Relaxed crystal structures

InPO4·H2O (P-1), relaxed in r2SCAN:
{"group": "P-1", "cell": {"a": 5.453, "b": 5.531, "c": 6.564, "alpha": 97.43, "beta": 94.59, "gamma": 107.35}, "sites": [["In", "2i", 0.1403, 0.2319, 0.2204], ["H", "2i", 0.4071, 0.8532, 0.2537], ["H", "2i", 0.4163, 0.8735, 0.7868], ["P", "2i", 0.2317, 0.3763, 0.7447], ["O", "2i", 0.0841, 0.271, 0.5307], ["O", "2i", 0.1392, 0.1604, 0.8816], ["O", "2i", 0.1714, 0.618, 0.8413], ["O", "2i", 0.4231, 0.0365, 0.2652], ["O", "2i", 0.4733, 0.5644, 0.2506]]}

Na2HPO4 (P21), relaxed in r2SCAN:
{"group": "P2_1", "cell": {"a": 5.448, "b": 6.827, "c": 5.408, "beta": 116.16}, "sites": [["Na", "2a", -0.0083, 0, 0.0025], ["Na", "2a", 0.7796, 0.2498, 0.3894], ["P", "2a", 0.3824, 0.2618, 0.662], ["O", "2a", 0.3014, 0.069, 0.7862], ["O", "2a", 0.2986, 0.4381, 0.7858], ["O", "2a", 0.6904, 0.2543, 0.7624], ["O", "2a", 0.2107, 0.2506, 0.3532], ["H", "2a", 0.4636, 0.0206, 0.9617]]}

Na3(HPO4)(H2PO4) (P1), relaxed in r2SCAN:
{"group": "P1", "cell": {"a": 5.56, "b": 5.481, "c": 7.105, "alpha": 79.64, "beta": 85.17, "gamma": 114.19}, "sites": [["Na", "1a", 0, 0, 0], ["Na", "1a", 0.2402, 0.6147, 0.2523], ["Na", "1a", 0.6831, 0.3545, 0.6859], ["P", "1a", 0.6013, 0.3091, 0.204], ["P", "1a", 0.3203, 0.6672, 0.7405], ["O", "1a", 0.7496, 0.2855, 0.0116], ["O", "1a", 0.1815, 0.7017, 0.9245], ["O", "1a", 0.7761, 0.2607, 0.3613], ["O", "1a", 0.1376, 0.6895, 0.5758], ["O", "1a", 0.6377, 0.6002, 0.1838], ["O", "1a", 0.2961, 0.3789, 0.7649], ["O", "1a", 0.3185, 0.0847, 0.253], ["O", "1a", 0.6004, 0.8971, 0.6677], ["H", "1a", 0.6983, 0.0822, 0.4687], ["H", "1a", 0.1949, 0.8733, 0.4897], ["H", "1a", 0.9349, 0.4649, -0.0277]]}

NaCo2O4H (P-3m1), relaxed in r2SCAN:
{"group": "P-3m1", "cell": {"a": 2.865, "c": 9.471}, "sites": [["Na", "1a", 0, 0, 0], ["Co", "2d", "1/3", "2/3", 0.2738], ["O", "2c", 0, 0, 0.3734], ["O", "2d", "1/3", "2/3", 0.8311], ["H", "1b", 0, 0, 0.5]]}

NaCo2O4H (P21/m), no spin, relaxed in r2SCAN:
{"group": "P2_1/m", "cell": {"a": 4.966, "b": 2.865, "c": 9.539, "beta": 90.06}, "sites": [["Na", "2e", 0.2485, 0.25, -0.0004], ["H", "2e", 0.2519, 0.25, 0.5178], ["O", "2e", 0.2517, 0.25, 0.3704], ["O", "2e", 0.2499, 0.25, 0.6291], ["Co", "2e", 0.5813, 0.25, 0.2716], ["Co", "2e", 0.9132, 0.25, 0.7279], ["O", "2e", 0.9169, 0.25, 0.1677], ["O", "2e", 0.5828, 0.25, 0.8322]]}

NaCo2O4H (P-3m1), relaxed in r2SCAN:
{"group": "P-3m1", "cell": {"a": 2.865, "c": 18.942}, "sites": [["Co", "1a", 0, 0, 0], ["O", "2d", "1/3", "2/3", 0.05], ["H", "2d", "1/3", "2/3", 0.1133], ["O", "2d", "1/3", "2/3", 0.1766], ["Co", "2d", "2/3", "1/3", 0.2264], ["O", "2c", 0, 0, 0.2789], ["Na", "2d", "1/3", "2/3", 0.3633], ["O", "2d", "2/3", "1/3", 0.4478], ["Co", "1b", 0, 0, 0.5]]}

NaHP2O6 (P-1), relaxed in PBE:
{"group": "P-1", "cell": {"a": 7.806, "b": 8.647, "c": 4.656, "alpha": 91.58, "beta": 100.39, "gamma": 100.02}, "sites": [["Na", "2i", 0.2023, 0.9277, 0.0431], ["P", "2i", 0.2393, 0.3152, 0.12], ["P", "2i", 0.4306, 0.2219, 0.679], ["O", "2i", 0.0958, 0.175, 0.0896], ["O", "2i", 0.3359, 0.0562, 0.6704], ["O", "2i", 0.1832, 0.4714, 0.192], ["O", "2i", 0.6261, 0.2622, 0.807], ["O", "2i", 0.3291, 0.3427, 0.8376], ["O", "2i", 0.4108, 0.2945, 0.3585], ["H", "2i", 0.2696, 0.579, 0.1924]]}

Na3(HSO4)(SO4)·H2O (P1), relaxed in r2SCAN:
{"group": "P1", "cell": {"a": 5.479, "b": 5.354, "c": 8.336, "alpha": 110.91, "beta": 69.64, "gamma": 112.68}, "sites": [["Na", "1a", 0, 0, 0], ["Na", "1a", 0.1888, 0.7502, 0.2657], ["Na", "1a", 0.6998, 0.1705, 0.7582], ["S", "1a", 0.595, 0.4649, 0.2087], ["S", "1a", 0.4383, 0.5947, 0.813], ["O", "1a", 0.7422, 0.3037, 0.0515], ["O", "1a", 0.2901, 0.753, 0.9754], ["O", "1a", 0.6865, 0.4492, 0.3623], ["O", "1a", 0.4315, 0.6748, 0.66], ["O", "1a", 0.672, 0.7613, 0.2158], ["O", "1a", 0.2962, 0.3412, 0.2409], ["O", "1a", 0.3065, 0.2867, 0.7905], ["O", "1a", 0.7251, 0.6597, 0.8137], ["O", "1a", 0.0612, 0.0806, 0.5189], ["H", "1a", 0.1287, 0.2223, 0.4539], ["H", "1a", 0.176, 0.1481, 0.6026], ["H", "1a", 0.5881, 0.5513, 0.4859]]}

Na3H5O2(SO4)2 (P-1), relaxed in PBE:
{"group": "P-1", "cell": {"a": 5.677, "b": 5.68, "c": 10.455, "alpha": 100.25, "beta": 79.8, "gamma": 120.53}, "sites": [["Na", "1a", 0, 0, 0], ["Na", "2i", 0.3131, 0.6872, 0.1113], ["S", "2i", 0.6307, 0.3733, 0.179], ["O", "2i", 0.6742, 0.1319, 0.1341], ["O", "2i", 0.8744, 0.6263, 0.1291], ["O", "2i", 0.3803, 0.3241, 0.1247], ["O", "2i", 0.5955, 0.4133, 0.3254], ["O", "2i", 0.2424, 0.1249, 0.5157], ["H", "2i", 0.3623, 0.2079, 0.4352], ["H", "2i", 0.2869, 0.2848, 0.585], ["H", "1b", 0, 0, 0.5]]}

(H3O)Na3(SO4)2·H2O (P1), no spin, relaxed in r2SCAN:
{"group": "P1", "cell": {"a": 5.566, "b": 5.594, "c": 9.899, "alpha": 96.87, "beta": 83.52, "gamma": 120.07}, "sites": [["Na", "1a", 0, 0, 0], ["Na", "1a", 0.3222, 0.6816, 0.111], ["Na", "1a", 0.6787, 0.3175, 0.8895], ["S", "1a", 0.6454, 0.3605, 0.1818], ["S", "1a", 0.3559, 0.6396, 0.8175], ["O", "1a", 0.6876, 0.1233, 0.1323], ["O", "1a", 0.3108, 0.8744, 0.8683], ["O", "1a", 0.8797, 0.6163, 0.1271], ["O", "1a", 0.1194, 0.3792, 0.867], ["O", "1a", 0.3828, 0.3121, 0.1311], ["O", "1a", 0.6146, 0.6854, 0.8715], ["O", "1a", 0.6349, 0.3946, 0.3328], ["O", "1a", 0.3777, 0.6173, 0.6662], ["O", "1a", 0.2688, 0.1591, 0.5284], ["O", "1a", 0.7828, 0.8894, 0.4718], ["H", "1a", 0.3967, 0.2252, 0.4446], ["H", "1a", 0.6502, 0.822, 0.5509], ["H", "1a", 0.2998, 0.3308, 0.5881], ["H", "1a", 0.7454, 0.7216, 0.4126], ["H", "1a", 0.0515, 0.0372, 0.5033]]}

(H3O)Na3(SO4)2·H2O (P1), relaxed in r2SCAN:
{"group": "P1", "cell": {"a": 5.573, "b": 5.612, "c": 9.556, "alpha": 90.98, "beta": 86.17, "gamma": 119.99}, "sites": [["Na", "1a", 0, 0, 0], ["Na", "1a", 0.3143, 0.6625, 0.1145], ["Na", "1a", 0.6842, 0.3362, 0.8837], ["S", "1a", 0.6395, 0.3257, 0.186], ["S", "1a", 0.3598, 0.6722, 0.8124], ["O", "1a", 0.6779, 0.1031, 0.1223], ["O", "1a", 0.3154, 0.898, 0.8642], ["O", "1a", 0.8697, 0.5934, 0.1309], ["O", "1a", 0.1253, 0.4055, 0.8668], ["O", "1a", 0.3719, 0.2921, 0.1467], ["O", "1a", 0.6202, 0.7087, 0.8648], ["O", "1a", 0.6412, 0.3109, 0.3408], ["O", "1a", 0.3753, 0.6724, 0.6566], ["O", "1a", 0.2575, 0.2207, 0.5319], ["O", "1a", 0.7832, -0.0227, 0.4627], ["H", "1a", 0.3001, 0.3959, 0.5816], ["H", "1a", 0.3974, 0.2621, 0.4506], ["H", "1a", 0.7328, 0.098, 0.4144], ["H", "1a", 0.6427, 0.8827, 0.5404], ["H", "1a", 0.0425, 0.1117, 0.5004]]}
